Relaxed structures: P63/mmc C(0001) on Pn-3m SiC2N4(100)

17 cells of C(0001) on 2 of SiC2N4(100), with [5-4-10] along [010]; the film is strained by +2.7% and −3.4% in the plane and +0.1% along its normal. The learned potential PET-MAD placed the film on the substrate, for up to three pairs of terminations. DFT then relaxed up to 6 Å on each side of the interface, with the rest of the substrate held and the rest of the film rigid, and the same atoms of each slab alone.

The strained slab of P63/mmc C(0001) alone (C136), relaxed in r2SCAN+rVV10:
136
Lattice="6.6394 0 0 0 13.2788 0 0 0 25.6" pbc="T T F"
C 3.543 5.822 7.621
C 2.121 6.086 7.609
C 5.884 6.605 7.606
C 4.462 6.876 7.612
C 1.587 7.394 7.64
C 1.199 5.037 7.688
C 6.414 5.296 7.659
C 0.164 7.657 7.664
C 3.932 8.181 7.723
C 5.492 4.253 7.794
C 4.07 4.518 7.754
C 2.509 8.438 7.76
C 6.276 8.955 7.84
C 3.15 3.478 7.927
C 1.728 3.741 7.878
C 4.854 9.22 7.885
C 6.025 2.964 8.021
C 1.978 9.729 7.978
C 0.556 9.992 8.025
C 0.809 2.704 8.066
C 4.322 10.507 8.114
C 5.103 1.927 8.195
C 3.679 2.188 8.153
C 2.899 10.765 8.158
C 0.027 11.284 8.236
C 5.634 0.626 8.339
C 2.76 1.145 8.296
C 1.337 1.409 8.268
C 5.244 11.547 8.268
C 2.371 12.064 8.32
C 0.948 12.33 8.343
C 0.417 0.36 8.354
C 4.713 12.853 8.364
C 3.29 13.116 8.368
C 6.577 5.224 11.143
C 5.156 5.493 11.123
C 2.277 6.008 11.097
C 0.855 6.275 11.091
C 4.622 6.796 11.091
C 3.199 7.057 11.101
C 0.327 7.58 11.129
C 5.545 7.842 11.148
C 4.234 4.449 11.222
C 2.812 4.708 11.192
C 2.67 8.359 11.2
C 1.248 8.624 11.228
C 1.889 3.669 11.32
C 0.467 3.926 11.287
C 5.012 9.138 11.293
C 3.591 9.4 11.328
C 6.182 2.889 11.42
C 4.76 3.153 11.388
C 0.717 9.918 11.395
C 5.933 10.177 11.429
C 3.84 2.111 11.514
C 2.419 2.375 11.486
C 3.06 10.695 11.49
C 1.639 10.957 11.519
C 2.027 0.025 11.641
C 5.794 0.55 11.631
C 4.372 0.811 11.619
C 1.499 1.33 11.586
C 0.078 1.595 11.564
C 5.403 11.475 11.568
C 3.981 11.739 11.588
C 1.104 12.256 11.619
C 6.323 12.523 11.629
C 3.45 13.043 11.64
C 0.487 0.303 14.797
C 5.705 0.565 14.798
C 2.83 1.084 14.797
C 1.409 1.346 14.798
C 5.173 1.865 14.797
C 3.752 2.127 14.798
C 0.877 2.647 14.797
C 6.095 2.908 14.798
C 3.221 3.428 14.797
C 1.799 3.689 14.798
C 5.564 4.209 14.797
C 4.142 4.47 14.798
C 1.268 4.99 14.797
C 6.486 5.251 14.798
C 3.611 5.771 14.797
C 2.19 6.032 14.798
C 5.955 6.552 14.797
C 4.533 6.813 14.798
C 1.659 7.333 14.797
C 0.237 7.595 14.798
C 4.002 8.114 14.797
C 2.58 8.376 14.798
C 6.345 8.895 14.797
C 4.924 9.157 14.798
C 2.049 9.676 14.797
C 0.627 9.938 14.798
C 4.392 10.458 14.797
C 2.971 10.719 14.798
C 0.096 11.239 14.797
C 5.314 11.5 14.798
C 2.44 12.02 14.797
C 1.018 12.281 14.798
C 4.783 12.801 14.797
C 3.361 13.062 14.798
C 2.045 0.053 18.347
C 5.81 0.572 18.347
C 4.388 0.834 18.347
C 1.514 1.353 18.347
C 0.092 1.615 18.347
C 3.857 2.135 18.347
C 2.435 2.396 18.347
C 6.2 2.916 18.347
C 4.779 3.178 18.347
C 1.904 3.697 18.347
C 0.483 3.959 18.347
C 4.247 4.478 18.347
C 2.826 4.74 18.347
C 6.591 5.259 18.347
C 5.169 5.521 18.347
C 2.295 6.04 18.347
C 0.873 6.302 18.347
C 4.638 6.821 18.347
C 3.216 7.083 18.347
C 0.342 7.602 18.347
C 5.56 7.864 18.347
C 2.685 8.384 18.347
C 1.264 8.645 18.347
C 5.029 9.165 18.347
C 3.607 9.426 18.347
C 0.733 9.946 18.347
C 5.95 10.207 18.347
C 3.076 10.727 18.347
C 1.654 10.989 18.347
C 5.419 11.508 18.347
C 3.998 11.77 18.347
C 1.123 12.289 18.347
C 6.341 12.551 18.347
C 3.466 13.07 18.347
